Relaxed structures: P42/mmc PtS(112) on R-3 MgTiO3(01-12)

2 cells of PtS(112) on 3 of MgTiO3(01-12), with [1-10] along [2-1-10]; the film is strained by +4.0% and +2.6% in the plane and −4.8% along its normal. The learned potential PET-MAD placed the film on the substrate, for up to three pairs of terminations. DFT then relaxed up to 6 Å on each side of the interface, with the rest of the substrate held and the rest of the film rigid, and the same atoms of each slab alone.

The interface (30 Mg, 90 O, 48 Pt, 48 S and 30 Ti atoms), relaxed in r2SCAN+rVV10:
246
Lattice="5.0446 0 0 0 16.3374 0 0 0 53.76" pbc="T T F"
O 4.338 3.89 7.293
O 4.338 9.336 7.293
O 4.338 14.782 7.293
O 3.439 1.094 7.418
O 3.439 6.54 7.418
O 3.439 11.986 7.418
Mg 2.654 2.95 7.723
Mg 2.654 8.396 7.723
Mg 2.654 13.842 7.723
Ti 4.856 0.079 7.818
Ti 4.856 5.525 7.818
Ti 4.856 10.971 7.818
O 1.063 1.642 8.289
O 1.063 7.088 8.289
O 1.063 12.533 8.289
O 1.584 4.521 8.441
O 1.584 9.967 8.441
O 1.584 15.413 8.441
Ti 2.415 0.558 9.172
Mg 0.066 3.153 9.183
Ti 2.415 6.004 9.172
Mg 0.066 8.599 9.183
Ti 2.415 11.45 9.172
Mg 0.066 14.045 9.183
O 4.203 5.251 9.541
O 4.203 10.697 9.541
O 4.203 16.143 9.541
O 3.238 2.476 9.663
O 3.238 7.921 9.663
O 3.238 13.367 9.663
O 1.809 0.663 10.926
O 1.809 6.109 10.926
O 1.809 11.555 10.926
O 0.849 3.347 11.063
O 0.849 8.793 11.063
O 0.849 14.239 11.063
Ti 2.535 2.595 11.359
Mg 5.041 5.286 11.379
Ti 2.535 8.041 11.359
Mg 5.041 10.732 11.379
Ti 2.535 13.487 11.359
Mg 5.041 16.178 11.379
O 3.511 3.998 12.099
O 3.511 9.444 12.099
O 3.511 14.89 12.099
O 4.061 1.432 12.185
O 4.061 6.878 12.185
O 4.061 12.324 12.185
Mg 2.522 0.131 12.91
Ti 0 2.844 12.916
Mg 2.522 5.576 12.91
Ti 0 8.29 12.916
Mg 2.522 11.022 12.91
Ti 0 13.736 12.916
O 1.681 2.078 13.204
O 1.681 7.523 13.204
O 1.681 12.969 13.204
O 0.697 4.775 13.32
O 0.697 10.221 13.32
O 0.697 15.667 13.32
O 4.348 2.989 14.645
O 4.348 8.435 14.645
O 4.348 13.881 14.645
O 3.364 0.241 14.76
O 3.364 5.687 14.76
O 3.364 11.133 14.76
Ti 0 4.92 15.049
Ti 0 10.366 15.049
Ti 0 15.812 15.049
Mg 2.522 2.188 15.054
Mg 2.522 7.634 15.054
Mg 2.522 13.08 15.054
O 0.984 0.886 15.779
O 0.984 6.332 15.779
O 0.984 11.778 15.779
O 1.538 3.769 15.877
O 1.538 9.215 15.877
O 1.538 14.66 15.877
Mg 0 2.467 16.601
Ti 2.522 5.181 16.607
Mg 0 7.913 16.601
Ti 2.522 10.626 16.607
Mg 0 13.359 16.601
Ti 2.522 16.072 16.607
O 4.203 4.414 16.896
O 4.203 9.86 16.896
O 4.203 15.306 16.896
O 3.219 1.666 17.011
O 3.219 7.112 17.011
O 3.219 12.558 17.011
O 1.826 5.325 18.336
O 1.826 10.771 18.336
O 1.826 16.217 18.336
O 0.842 2.578 18.451
O 0.842 8.023 18.451
O 0.842 13.469 18.451
Ti 2.522 1.811 18.74
Mg 0 4.525 18.746
Ti 2.522 7.257 18.74
Mg 0 9.97 18.746
Ti 2.522 12.703 18.74
Mg 0 15.416 18.746
O 3.508 3.213 19.461
O 3.51 8.66 19.49
O 3.506 14.105 19.46
O 4.057 0.654 19.558
O 4.058 6.104 19.573
O 4.063 11.53 19.565
Ti 5.034 2.044 20.291
Mg 2.514 4.801 20.268
Ti 5.026 7.508 20.311
Mg 2.548 10.272 20.329
Ti 0.007 12.943 20.292
Mg 2.519 15.69 20.279
O 1.675 1.314 20.591
O 1.675 6.763 20.595
O 1.697 12.19 20.608
O 0.694 3.996 20.706
O 0.7 14.891 20.712
O 0.719 9.453 20.775
O 4.341 2.182 22.013
O 4.345 7.661 22.024
O 4.354 13.037 21.956
O 3.331 4.782 22.086
O 3.356 15.829 22.109
O 3.352 10.275 22.255
Ti 0.047 4.066 22.425
Mg 2.46 7.023 22.439
Mg 2.501 1.486 22.459
Ti 0.076 9.553 22.499
Mg 2.513 12.37 22.489
Ti 0.062 15.04 22.46
O 0.886 5.551 23.146
O 1.014 0.139 23.227
O 1.436 3.004 23.32
O 0.956 11.001 23.263
O 1.478 13.907 23.311
O 1.452 8.484 23.415
Ti 2.582 4.625 23.817
Ti 2.647 15.377 23.859
Mg 4.969 7.091 24.049
Ti 2.614 9.963 24.049
Mg 5.022 12.605 23.969
O 4.097 14.372 23.998
Mg 0.03 1.738 24.078
O 3.129 6.269 24.185
O 4.021 3.555 24.294
O 3.493 0.64 24.437
O 4.079 8.926 24.434
O 3.223 11.786 24.371
Pt 3.136 0.01 26.413
Pt 3.9 3.892 26.389
S 4.758 6.176 26.449
Pt 3.679 12.126 26.448
S 2.263 2.161 26.511
Pt 3.38 8.197 26.499
S 2.32 10.237 26.542
S 4.614 14.351 26.521
S 2.143 7.845 28.341
Pt 0.991 1.792 28.432
S 4.817 3.824 28.439
Pt 0.953 5.839 28.375
Pt 0.938 9.902 28.378
S 4.781 11.965 28.396
Pt 0.831 14.011 28.433
S 2.071 16.032 28.386
S 4.601 1.325 30.201
Pt 3.432 3.37 30.215
S 2.294 5.419 30.219
Pt 3.477 7.445 30.184
S 4.613 9.493 30.193
Pt 3.428 11.526 30.201
S 2.284 13.576 30.206
Pt 3.463 15.605 30.187
Pt 0.918 0.901 32.037
S 2.074 2.943 32.037
Pt 0.917 4.987 32.037
S 4.804 7.029 32.037
Pt 0.918 9.069 32.037
S 2.074 11.112 32.037
Pt 0.917 13.156 32.037
S 4.804 15.198 32.037
S 2.282 0.462 33.862
Pt 3.44 2.502 33.861
S 4.596 4.545 33.861
Pt 3.439 6.589 33.861
S 2.282 8.631 33.862
Pt 3.44 10.671 33.861
S 4.596 12.714 33.861
Pt 3.439 14.758 33.861
Pt 0.917 0.022 35.685
S 4.804 2.064 35.686
Pt 0.918 4.104 35.686
S 2.074 6.147 35.685
Pt 0.917 8.191 35.685
S 4.804 10.232 35.686
Pt 0.918 12.272 35.686
S 2.074 14.315 35.685
Pt 3.439 1.623 37.51
S 2.282 3.665 37.51
Pt 3.44 5.705 37.51
S 4.596 7.748 37.51
Pt 3.439 9.792 37.51
S 2.282 11.834 37.51
Pt 3.44 13.874 37.51
S 4.596 15.917 37.51
S 2.074 1.181 39.334
Pt 0.917 3.225 39.334
S 4.804 5.267 39.334
Pt 0.918 7.307 39.334
S 2.074 9.35 39.334
Pt 0.917 11.394 39.334
S 4.804 13.436 39.334
Pt 0.918 15.476 39.334
Pt 3.44 0.74 41.158
S 4.596 2.783 41.158
Pt 3.439 4.827 41.158
S 2.282 6.869 41.159
Pt 3.44 8.909 41.158
S 4.596 10.951 41.158
Pt 3.439 12.995 41.158
S 2.282 15.037 41.159
Pt 0.965 2.345 42.929
Pt 0.871 6.43 42.931
Pt 0.965 10.513 42.929
Pt 0.871 14.599 42.931
S 4.834 0.325 42.961
S 2.046 4.41 42.963
S 4.834 8.494 42.961
S 2.046 12.579 42.963
S 2.339 1.931 44.764
S 4.54 6.014 44.765
S 2.339 10.1 44.764
S 4.54 14.183 44.765
Pt 3.348 4.021 44.893
Pt 3.531 8.107 44.892
Pt 3.348 12.189 44.893
Pt 3.531 16.276 44.892
Pt 0.694 1.292 46.159
Pt 1.139 5.375 46.161
Pt 0.694 9.46 46.159
Pt 1.139 13.544 46.161
S 4.928 3.416 46.5
S 1.948 7.502 46.496
S 4.928 11.585 46.5
S 1.948 15.671 46.496

The strained slab of P42/mmc PtS(112) alone (48 Pt and 48 S atoms), relaxed in r2SCAN+rVV10:
96
Lattice="5.0446 0 0 0 16.3374 0 0 0 33.6" pbc="T T F"
S 2.39 2.268 6.844
S 4.518 6.352 6.843
S 2.39 10.437 6.843
S 4.518 14.521 6.843
Pt 3.608 0.26 7.142
Pt 3.299 4.345 7.142
Pt 3.608 8.428 7.142
Pt 3.299 12.513 7.142
Pt 0.869 1.726 8.527
Pt 0.994 5.81 8.528
Pt 0.869 9.895 8.527
Pt 0.994 13.979 8.528
S 4.863 3.812 8.626
S 2.044 7.896 8.626
S 4.863 11.981 8.626
S 2.044 16.065 8.626
S 4.584 1.35 10.432
S 2.325 5.435 10.433
S 4.584 9.519 10.432
S 2.325 13.604 10.433
Pt 3.51 3.416 10.463
Pt 3.397 7.501 10.463
Pt 3.51 11.585 10.463
Pt 3.397 15.67 10.463
Pt 0.932 0.919 12.239
S 2.088 2.962 12.239
Pt 0.931 5.006 12.239
S 4.818 7.048 12.24
Pt 0.932 9.088 12.239
S 2.088 11.131 12.239
Pt 0.931 13.175 12.239
S 4.818 15.217 12.24
S 2.296 0.481 14.064
Pt 3.454 2.521 14.064
S 4.61 4.564 14.063
Pt 3.453 6.607 14.063
S 2.296 8.649 14.064
Pt 3.454 10.689 14.064
S 4.61 12.732 14.063
Pt 3.453 14.776 14.063
Pt 0.931 0.04 15.888
S 4.818 2.082 15.888
Pt 0.932 4.122 15.888
S 2.088 6.165 15.888
Pt 0.931 8.209 15.888
S 4.818 10.251 15.888
Pt 0.932 12.291 15.888
S 2.088 14.334 15.888
Pt 3.453 1.642 17.712
S 2.296 3.684 17.712
Pt 3.454 5.724 17.712
S 4.61 7.767 17.712
Pt 3.453 9.811 17.712
S 2.296 11.853 17.712
Pt 3.454 13.893 17.712
S 4.61 15.935 17.712
S 2.088 1.2 19.536
Pt 0.931 3.244 19.536
S 4.818 5.285 19.537
Pt 0.932 7.325 19.536
S 2.088 9.368 19.536
Pt 0.931 11.412 19.536
S 4.818 13.454 19.537
Pt 0.932 15.494 19.536
Pt 3.454 0.758 21.361
S 4.61 2.801 21.36
Pt 3.453 4.845 21.36
S 2.296 6.887 21.361
Pt 3.454 8.927 21.361
S 4.61 10.97 21.36
Pt 3.453 13.014 21.36
S 2.296 15.056 21.361
Pt 0.979 2.363 23.131
Pt 0.885 6.449 23.133
Pt 0.979 10.532 23.131
Pt 0.885 14.618 23.133
S 4.848 0.344 23.163
S 2.06 4.429 23.165
S 4.848 8.512 23.163
S 2.06 12.598 23.165
S 2.353 1.95 24.966
S 4.554 6.033 24.967
S 2.353 10.119 24.966
S 4.554 14.202 24.967
Pt 3.362 4.039 25.095
Pt 3.546 8.126 25.095
Pt 3.362 12.208 25.095
Pt 3.546 16.294 25.095
Pt 0.708 1.31 26.362
Pt 1.153 5.394 26.363
Pt 0.708 9.479 26.362
Pt 1.153 13.563 26.363
S 4.943 3.435 26.702
S 1.962 7.521 26.698
S 4.943 11.603 26.702
S 1.962 15.69 26.698
